Relaxed structures: amorphous Sb51Ge15Se34

A learned potential made each cell by melting and quenching, and DFT then relaxed it at 0 K.

A cell of the glass, with its volume free (Ge15Sb50Se33), relaxed in r2SCAN+rVV10:
98
Lattice="14.3382 0 0 0 14.3382 0 0 0 14.3382" pbc="T T T"
Se 13.828 5.935 0.227
Sb 5.277 10.021 0.429
Sb 13.462 13.708 0.628
Sb 9.952 11.577 0.726
Sb 1.184 11.653 0.866
Ge 4.721 12.795 0.875
Sb 10.456 8.676 1.034
Se 2.255 4.008 1.4
Ge 4.581 4.213 1.432
Sb 2.502 1.332 1.453
Sb 9.737 1.192 1.735
Se 2.093 8.472 1.893
Sb 7.917 3.422 1.952
Se 10.673 5.183 1.973
Se 8.122 7.912 1.957
Se 5.332 6.274 2.344
Sb 7.605 11.059 2.407
Se 6.56 13.454 2.418
Se 5.517 2.343 2.505
Se 13.504 3.115 2.608
Se 2.868 12.569 2.591
Sb 11.299 12.85 2.933
Sb 13.476 10.942 3.183
Sb 0.281 0.867 3.306
Ge 11.15 3.06 3.286
Ge 3.417 7.26 3.439
Sb 14.296 7.876 3.393
Sb 11.176 8.928 3.833
Sb 8.948 6.905 4.395
Sb 1.645 5.714 4.655
Se 4.649 8.863 4.711
Sb 9.487 11.089 4.707
Sb 6.526 5.108 4.979
Sb 8.206 1.164 5.137
Sb 4.24 14.165 5.32
Sb 1.743 2.249 5.425
Sb 11.123 4.917 5.485
Se 11.984 0.823 5.592
Ge 2.194 10.87 5.66
Ge 0.46 8.967 5.878
Sb 13.914 11.816 5.855
Se 5.678 12.074 6.064
Sb 8.059 8.829 6.352
Sb 5.741 1.939 6.547
Ge 9.301 3.238 6.535
Sb 13.45 2.938 6.593
Sb 5.482 7.254 6.59
Sb 12.165 9.271 6.878
Sb 1.87 14.114 6.985
Sb 2.159 7.096 7.098
Sb 8.517 13.323 7.124
Se 7.559 4.605 7.44
Ge 10.899 0.19 7.645
Sb 11.601 6.564 7.888
Se 2.55 11.063 8.221
Ge 4.806 11.686 8.225
Sb 3.373 3.271 8.447
Sb 0.837 4.881 8.44
Se 10.155 2.312 8.571
Sb 9.064 7.485 8.699
Sb 7.048 0.807 8.902
Se 6.199 9.911 9.041
Sb 13.925 1.703 9.192
Se 12.612 13.816 9.198
Se 12.498 10.159 9.356
Sb 2.452 0.798 9.683
Se 5.212 13.464 9.838
Se 1.098 8.602 10.11
Se 9.262 11.735 10.126
Se 5.103 3.995 10.245
Sb 3.127 6.955 10.375
Sb 10.078 4.525 10.612
Sb 13.725 6.141 10.587
Sb 10.325 9.416 10.551
Ge 4.937 8.891 10.826
Sb 12.691 3.425 11.157
Se 0.678 12.013 11.409
Se 9.395 0.386 11.465
Ge 7.241 11.724 11.527
Se 6.69 7.689 11.865
Ge 4.08 2.926 12.201
Se 4.027 10.574 12.336
Ge 9.349 2.622 12.366
Se 10.5 6.152 12.642
Sb 1.199 9.554 12.597
Sb 12.564 12.143 12.605
Sb 0.981 4.91 12.675
Sb 2.605 13.267 12.907
Se 2.839 6.803 12.971
Se 5.822 1.071 13.101
Sb 7.696 9.632 13.274
Se 12.9 9.715 13.414
Sb 8.042 13.679 13.39
Se 5.521 4.603 13.511
Se 0.991 0.987 13.564
Ge 7.281 2.867 13.751
Sb 11.46 2.115 13.917
Ge 11.734 4.79 14.231

A cell of the glass, with its volume free (Ge15Sb52Se35), relaxed in r2SCAN+rVV10:
102
Lattice="14.5119 0 0 0 14.5119 0 0 0 14.5119" pbc="T T T"
Sb 5.335 5.919 0.129
Sb 7.794 7.584 0.092
Se 8.627 10.841 0.218
Sb 12.155 12.996 0.54
Sb 2.358 4.453 0.652
Se 12.112 4.876 0.805
Ge 3.005 1.9 1.034
Ge 8.37 2.301 1.106
Se 10.017 14.317 1.414
Se 6.433 0.857 1.494
Ge 13.617 6.592 1.719
Se 5.184 10.231 1.755
Sb 3.611 8.211 1.896
Sb 6.783 4.439 2.081
Sb 1.729 12.15 2.149
Ge 8.947 12.244 2.055
Sb 1.001 9.426 2.55
Ge 13.883 13.364 2.714
Se 0.069 1.115 2.926
Sb 12.102 2.128 2.998
Sb 7.787 6.958 2.961
Sb 12.183 8.546 2.96
Sb 1.036 5.376 3.051
Se 9.393 3.143 3.378
Se 7.099 12.869 3.464
Se 10.446 11.322 3.636
Sb 3.031 2.047 3.831
Sb 10.471 6.277 3.756
Sb 4.738 4.416 4.101
Ge 5.223 10.835 4.163
Se 2.972 12.285 4.441
Sb 13.194 4.404 4.534
Se 7.989 9.407 5.048
Ge 11.682 0.486 5.077
Sb 5.048 0.426 5.234
Sb 12.988 12.562 5.169
Se 4.342 8.346 5.299
Sb 0.858 10.361 5.252
Se 13.199 8.532 5.511
Sb 8.525 11.909 5.541
Ge 8.936 2.798 5.693
Se 9.503 0.485 6.092
Sb 6.201 2.907 6.067
Se 0.367 3.142 6.083
Ge 0.43 6.709 6.057
Sb 10.103 6.9 6.587
Ge 2.271 8.484 6.635
Se 7.583 6.079 6.788
Sb 0.503 13.855 6.855
Sb 10.919 4.14 7.035
Sb 13.173 1.516 7.12
Sb 6.385 8.751 7.07
Se 6.038 11.563 7.322
Se 3.239 5.43 7.413
Sb 4.212 14.281 7.992
Se 10.685 12.116 8.101
Se 13.929 6.508 8.309
Se 2.528 1.762 8.474
Sb 5.112 3.552 8.748
Sb 3.178 9.771 8.839
Se 14.003 10.594 8.799
Sb 1.226 4.702 8.867
Se 6.257 0.964 9.042
Sb 9.481 3.158 9.322
Sb 11.007 9.831 9.272
Ge 14.228 12.993 9.313
Sb 7.545 5.369 9.38
Sb 8.814 13.558 9.376
Se 8.35 9.306 9.49
Ge 7.214 11.429 9.451
Sb 4.647 7.471 9.676
Sb 13.683 2.295 10.027
Sb 0.933 9.14 10.509
Se 1.729 13.266 10.61
Sb 12.251 14.364 10.677
Sb 1.987 1.33 11.073
Ge 11.515 3.688 11.082
Sb 2.239 6.269 11.177
Sb 5.379 11.363 11.413
Se 3.746 3.952 11.49
Se 12.142 6.058 11.466
Se 11.16 10.959 11.592
Sb 5.777 8.623 12.095
Se 8.66 1.498 12.328
Sb 9.32 13.476 12.271
Se 4.913 0.115 12.476
Sb 12.924 9.258 12.59
Sb 2.154 11.018 12.61
Sb 6.081 3.872 12.741
Sb 0.389 4.92 13.101
Sb 13.076 0.68 13.332
Se 8.909 5.541 13.359
Sb 10.804 2.509 13.452
Sb 3.222 8.414 13.48
Sb 6.876 12.657 13.548
Ge 11.137 6.271 13.631
Se 14.324 11.066 13.906
Ge 5.136 1.787 14.228
Se 0.212 7.299 14.189
Se 1.649 0.328 14.275
Se 11.094 8.515 14.461
Sb 3.639 13.133 14.481

A cell of the glass, with its volume free (Ge15Sb50Se33), relaxed in r2SCAN+rVV10:
98
Lattice="14.3163 0 0 0 14.3163 0 0 0 14.3163" pbc="T T T"
Sb 5.676 10.198 0.138
Se 5.874 6.231 0.165
Sb 2.899 9.266 0.217
Sb 11.013 2.003 0.258
Ge 9.426 12.549 0.312
Sb 7.872 4.481 0.368
Se 4.943 2.696 0.751
Ge 2.886 1.596 0.975
Se 0.946 2.977 0.979
Se 13.9 7.938 1.125
Se 4.954 12.553 1.229
Ge 11.581 4.526 1.319
Sb 8.596 0.631 1.449
Se 9.693 6.039 1.448
Se 9.488 10.443 1.542
Sb 2.445 11.697 1.764
Sb 4.133 5.274 1.853
Se 13.403 11.525 1.919
Se 12.065 0.51 2.529
Sb 6.146 8.715 2.66
Sb 7.078 2.965 2.806
Ge 11.475 10.413 2.834
Sb 3.302 8.061 2.875
Se 2.64 0.342 2.994
Sb 12.119 7.844 3.23
Sb 6.5 13.106 3.406
Se 0.539 5.624 3.606
Ge 9.998 0.65 3.836
Sb 13.927 1.842 3.767
Sb 12.506 4.373 3.905
Se 9.557 3.134 4.005
Sb 6.076 5.559 3.964
Sb 4.854 0.986 4.336
Sb 2.204 3.86 4.528
Sb 2.846 10.561 4.474
Sb 5.678 10.69 4.731
Se 11.32 11.796 4.792
Sb 14.266 8.993 4.854
Se 8.481 8.427 5.175
Sb 3.788 6.007 5.678
Sb 10.278 6.689 5.82
Se 7.408 0.343 5.978
Ge 3.125 0.093 6.322
Sb 8.215 4.604 6.252
Sb 9.164 11.117 6.308
Ge 9.89 0.78 6.428
Sb 0.686 12.955 6.394
Sb 13.315 1.031 6.489
Ge 13.011 10.779 6.497
Ge 6.32 8.37 6.721
Se 0.431 7.343 6.82
Sb 0.831 3.235 7.1
Se 4.528 12.648 7.393
Ge 11.047 9.87 7.848
Se 10.204 13.086 7.803
Se 2.96 2.014 7.914
Sb 4.932 4.471 7.852
Se 7.05 6.246 8.095
Se 10.8 7.478 8.24
Ge 6.933 13.478 8.167
Sb 9.199 2.871 8.382
Se 7.16 10.055 8.464
Se 3.726 8.436 8.617
Sb 14.203 9.151 8.712
Se 11.487 4.023 8.86
Se 6.245 1.402 9.003
Sb 0.889 12.076 9.257
Sb 1.075 5.549 9.571
Ge 3.425 13.033 9.552
Se 12.445 0.416 9.808
Sb 3.86 6.109 9.99
Ge 5.329 9.581 9.959
Sb 8.533 7.851 10.34
Sb 11.804 10.71 10.29
Sb 7.6 3.948 10.608
Sb 0.572 0.358 10.654
Ge 11.579 2.494 10.7
Sb 4.743 0.887 11.061
Se 4.549 11.507 11.101
Sb 10.19 13.055 11.058
Sb 0.592 7.927 11.225
Sb 1.428 3.448 11.523
Se 4.184 3.412 11.548
Sb 12.263 6.73 11.656
Se 6.223 8.275 11.71
Se 9.068 5.735 11.811
Sb 9.212 2.099 12.109
Sb 10.512 9.003 12.199
Se 13.006 3.229 12.406
Sb 7.823 11.993 12.519
Sb 1.02 11.072 12.577
Sb 7.019 0.355 13.058
Se 11.522 12.928 13.343
Se 2.875 0.111 13.425
Sb 0.32 13.781 13.408
Sb 1.523 5.133 13.881
Sb 13.001 10.174 14.001
Ge 13.167 5.886 14.099

A cell of the glass, with its volume free (Ge15Sb52Se35), relaxed in r2SCAN+rVV10:
102
Lattice="14.5722 0 0 0 14.5722 0 0 0 14.5722" pbc="T T T"
Se 11.091 12.918 0.178
Se 7.261 14.27 0.183
Ge 9.326 6.936 0.293
Sb 14.28 9.148 0.366
Sb 4.756 7.45 1.012
Ge 7.096 12.036 1.004
Sb 0.997 6.707 1.114
Se 1.856 2.126 1.425
Sb 5.764 4.786 1.597
Se 4.832 11.779 1.637
Se 10.039 1.798 2.006
Sb 13.654 4.364 1.992
Ge 10.257 10.427 2.022
Sb 4.336 14.3 2.246
Ge 8.47 7.421 2.595
Sb 12.151 6.752 2.728
Se 6.434 8.628 2.697
Se 13.269 0.247 2.821
Se 8.64 12.133 2.774
Sb 0.101 10.402 2.942
Ge 12.116 2.366 3.016
Sb 2.911 7.337 3.185
Se 2.677 9.891 3.2
Ge 0.888 0.925 3.282
Se 3.788 4.065 3.262
Se 11.922 11.627 3.34
Se 2.194 13.516 3.528
Se 8.47 5.299 3.904
Se 6.926 2.164 4.081
Se 9.796 8.784 4.092
Ge 9.274 1.155 4.254
Sb 0.662 4.66 4.475
Sb 13.92 8.167 4.604
Sb 6.118 14.334 4.607
Ge 10.843 5.37 4.665
Se 1.044 2.224 5.282
Sb 7.901 10.272 5.391
Sb 11.189 2.826 5.491
Sb 6.402 6.357 5.478
Sb 4.906 3.865 5.643
Se 4.917 11.165 5.69
Sb 12.173 10.233 5.779
Sb 13.882 12.558 5.846
Sb 11.292 13.89 6.152
Se 4.379 0.507 6.391
Se 2.88 5.564 6.446
Ge 9.607 11.852 6.895
Sb 11.078 6.683 6.995
Sb 4.382 8.865 6.954
Sb 13.766 5.494 7.054
Sb 3.472 12.803 7.177
Sb 9.392 4.395 7.653
Sb 1.639 9.636 7.789
Se 7.735 13.462 7.781
Sb 8.449 8.852 7.862
Sb 13.206 2.922 8.267
Sb 7.164 6.218 8.258
Se 12.795 9.601 8.489
Se 1.311 0.155 8.641
Sb 14.382 12.458 8.694
Sb 3.353 6.317 8.868
Ge 6.118 9.668 8.893
Sb 5.682 12.302 9.02
Sb 11.772 13.664 9.048
Se 6.123 3.444 9.064
Sb 0.583 7.188 9.134
Sb 10.657 10.873 9.296
Se 2.775 10.577 9.948
Sb 3.62 3.654 9.993
Sb 10.931 3.67 9.978
Sb 8.865 0.461 10.116
Se 0.338 3.451 10.281
Sb 12.078 6.27 10.442
Ge 0.631 1.083 10.748
Sb 6.156 1.457 10.842
Sb 9.714 7.805 11.034
Se 6.245 8.723 11.061
Sb 8.447 12.422 11.411
Sb 12.612 0.845 11.609
Sb 5.661 12.906 11.822
Sb 8.562 5.279 11.903
Se 1.807 8.15 11.927
Sb 1.345 11.917 11.936
Se 13.377 11.111 11.986
Sb 4.325 5.274 12.322
Se 2.379 1.147 12.451
Se 9.882 1.324 12.553
Ge 5.386 10.266 12.818
Se 7.027 2.608 13.022
Sb 1.54 5.764 12.965
Ge 12.856 13.169 13.138
Sb 12.538 6.238 13.302
Sb 10.911 8.664 13.524
Ge 9.246 13.822 13.501
Se 13.345 2.224 13.781
Se 7.19 6.56 13.785
Sb 2.311 9.868 13.878
Se 7.656 10.362 13.978
Sb 4.675 3.077 14.092
Sb 10.335 4.569 14.117
Ge 0.752 1.036 14.188
Se 0.279 13.257 14.545

A cell of the glass, with its volume free (Ge15Sb50Se33), relaxed in r2SCAN+rVV10:
98
Lattice="14.3349 0 0 0 14.3349 0 0 0 14.3349" pbc="T T T"
Sb 3.596 1.682 0.275
Se 8.866 10.697 0.64
Sb 11.4 6.324 0.924
Sb 6.419 2.344 1.041
Sb 14.204 3.165 1.006
Sb 2.554 4.196 1.308
Se 2.84 9.157 1.328
Ge 6.839 9.588 1.301
Sb 9.447 1.994 1.752
Sb 12.212 9.488 1.869
Sb 7.97 12.931 1.981
Sb 0.495 13.025 1.961
Sb 9.186 4.806 2.056
Sb 6.242 5.071 2.141
Se 3.398 0.095 2.337
Sb 12.068 12.347 2.291
Sb 5.421 11.588 2.373
Ge 13.045 4.975 2.581
Se 8.032 7.948 2.754
Sb 0.728 6.582 3.227
Sb 1.741 10.588 3.209
Se 6.617 1.149 3.36
Sb 11.582 1.219 3.523
Sb 9.892 9.633 3.607
Sb 4 1.976 4.065
Sb 13.819 9.024 4.227
Se 4.04 7.662 4.32
Se 1.144 2.212 4.39
Ge 12.059 3.682 4.399
Ge 0.728 14.214 4.419
Ge 10.081 5.095 4.548
Ge 6.635 5.116 4.836
Ge 12.341 11.879 5.074
Ge 3.559 9.922 5.205
Sb 5.689 11.586 5.298
Sb 9.427 0.726 5.433
Sb 7.34 7.695 5.382
Se 9.95 12.451 5.57
Se 8.458 3.816 5.73
Sb 10.25 7.521 5.667
Se 2.346 13.009 5.758
Se 13.221 14.01 5.899
Sb 0.686 5.864 5.985
Ge 3.326 6.26 6.137
Se 4.812 4.388 6.264
Sb 4.218 0.329 6.499
Sb 13.505 3.383 6.609
Se 11.029 1.379 7.438
Sb 13.944 8.457 7.374
Sb 2.27 9.686 7.602
Sb 6.848 10.158 7.644
Se 6.805 1.793 7.749
Se 11.692 5.076 7.831
Se 13.022 10.958 7.815
Sb 2.263 1.705 8.123
Se 3.627 7.554 8.131
Sb 8.995 12.033 8.381
Ge 10.327 3.309 8.656
Se 7.362 5.694 8.755
Se 10.389 8.214 9.037
Sb 4.94 11.891 8.978
Ge 7.877 3.426 9.142
Ge 11.061 10.472 9.178
Sb 6.725 14.123 9.64
Sb 13.556 1.936 9.823
Sb 4.071 3.127 9.851
Se 0.27 4.448 10.011
Se 12.268 13.521 10.179
Sb 2.222 13.983 10.227
Sb 5.45 6.215 10.451
Sb 0.278 7.826 10.52
Se 6.817 8.524 10.466
Sb 9.871 0.044 10.629
Se 11.271 2.782 10.814
Sb 11.863 6.958 10.817
Sb 0.178 10.72 10.909
Se 8.513 11.905 11.034
Sb 4.645 0.768 11.393
Se 7.564 2.764 11.43
Ge 1.975 3.57 11.464
Sb 5.54 10.684 11.692
Sb 11.764 11.116 11.68
Se 3.287 9.268 11.788
Sb 0.749 1.243 12.176
Se 8.994 6.113 12.647
Sb 6.754 4.909 12.725
Ge 8.271 8.498 12.679
Se 11.426 8.626 12.737
Sb 2.822 5.522 13.1
Sb 12.98 4.837 13.266
Sb 0.435 7.109 13.434
Se 0.376 11.022 13.532
Sb 10.045 14.036 13.479
Ge 2.678 10.558 13.696
Se 4.187 12.345 13.748
Se 10.633 2.218 13.821
Se 5.989 8.21 13.942
Se 7.425 13.957 13.968

A cell of the glass, with its volume free (Ge15Sb52Se35), relaxed in r2SCAN+rVV10:
102
Lattice="14.5597 0 0 0 14.5597 0 0 0 14.5597" pbc="T T T"
Sb 2.224 9.495 0.041
Ge 13.033 8.325 0.127
Se 11.322 2.495 0.154
Sb 13.596 3.801 0.339
Ge 7.89 2.76 0.362
Se 10.531 8.442 0.566
Sb 9.529 12.967 0.625
Sb 6.669 10.26 0.766
Sb 14.293 13.578 0.785
Se 5.826 3.847 0.98
Sb 2.497 11.968 1.647
Sb 0.543 1.662 1.722
Sb 6.376 6.284 1.684
Se 1.982 4.887 1.828
Sb 6.88 12.95 1.836
Se 8.547 1.417 2.33
Sb 3.232 7.157 2.316
Sb 12.879 5.774 2.412
Se 11.044 11.833 2.455
Sb 10.105 5.096 2.683
Ge 10.294 9.581 2.651
Ge 10.696 2.472 2.848
Se 4.266 10.23 2.807
Sb 4.078 1.684 3.019
Sb 7.707 9.061 3.264
Ge 13.096 1.778 3.466
Se 1.097 8.259 3.638
Ge 2.874 3.951 3.846
Sb 2.232 14.277 4.097
Ge 13.376 4.064 4.411
Se 4.317 5.846 4.388
Sb 7.574 11.769 4.383
Sb 12.013 8.654 4.481
Sb 6.309 2.681 4.587
Sb 13.134 13.988 4.687
Sb 4.724 11.604 4.982
Se 9.956 2.29 5.329
Ge 1.032 4.555 5.384
Sb 9.571 7.379 5.394
Se 6.869 0.335 5.551
Ge 1.451 7.017 5.601
Sb 10.475 14.253 5.79
Ge 11.685 3.775 6.182
Se 2.058 0.991 6.324
Sb 11.525 10.855 6.342
Sb 5.337 9.233 6.515
Se 13.751 7.203 6.674
Se 4.93 3.328 6.798
Se 0.966 10.899 6.981
Se 10.296 5.524 7.09
Sb 14.394 14.495 7.23
Sb 6.166 5.559 7.437
Sb 9.138 9.521 7.4
Sb 2.818 8.315 7.595
Se 0.973 3.897 7.713
Se 4.243 12.909 7.952
Sb 6.375 0.875 8.075
Sb 12.876 2.214 8.127
Se 11.156 0.144 8.228
Se 7.798 13.081 8.165
Sb 13.448 9.89 8.354
Ge 14.328 5.838 8.54
Se 8.404 2.434 8.591
Se 4.05 6.247 8.738
Sb 5.637 10.913 8.977
Sb 2.011 12.17 9.072
Se 12.266 5.227 9.517
Se 10.511 8.803 9.472
Ge 7.191 4.266 9.571
Se 13.298 12.152 9.818
Se 2.733 1.097 9.994
Se 1.021 7.087 10.096
Se 6.753 7.938 10.231
Se 3.308 10.171 10.258
Sb 9.18 12.976 10.357
Se 9.194 5.028 10.709
Sb 2.935 3.643 10.761
Sb 13.479 1.159 11.008
Sb 9.092 7.579 11.33
Sb 9.728 1.051 11.437
Sb 5.54 0.742 11.559
Sb 5.678 3.619 11.68
Sb 11.679 11.477 11.725
Sb 12.837 4.015 11.805
Ge 1.33 0.776 11.948
Se 7.318 12.076 11.938
Ge 14.526 6.164 12.045
Sb 5.257 7.122 12.289
Se 12.52 7.481 12.425
Sb 0.795 10.66 12.391
Sb 11.899 14.213 12.965
Sb 4.711 9.948 13.108
Ge 1.365 13.2 13.209
Sb 7.762 0.521 13.408
Sb 2.141 2.817 13.455
Sb 8.955 10.59 13.524
Se 1.613 6.516 13.606
Se 7.305 7.056 13.925
Se 13.215 10.804 13.943
Sb 3.918 13.032 13.942
Sb 4.448 1.286 14.248
Sb 9.743 4.641 14.417
